Relaxed structures from a DFT study of a free-standing 0.54 nm thick (100) film of Cu (Fm-3m); 3 atomic layers

They can include metastable forms, forms that only their symmetry keeps from distorting, and reference structures, such as a clean host or a free molecule. Many lattices were held, and may come from another functional.

A film (3 Cu atoms), relaxed in PBEsol:
3
Lattice="2.5284 0 0 0 2.5284 0 0 0 18.6" pbc="T T F"
Cu 0 0 7.573
Cu 1.264 1.264 9.3
Cu 0 0 11.027

A film (3 Cu atoms), relaxed in r2SCAN:
3
Lattice="2.5284 0 0 0 2.5284 0 0 0 18.6" pbc="T T F"
Cu 0 0 7.556
Cu 1.264 1.264 9.3
Cu 0 0 11.044
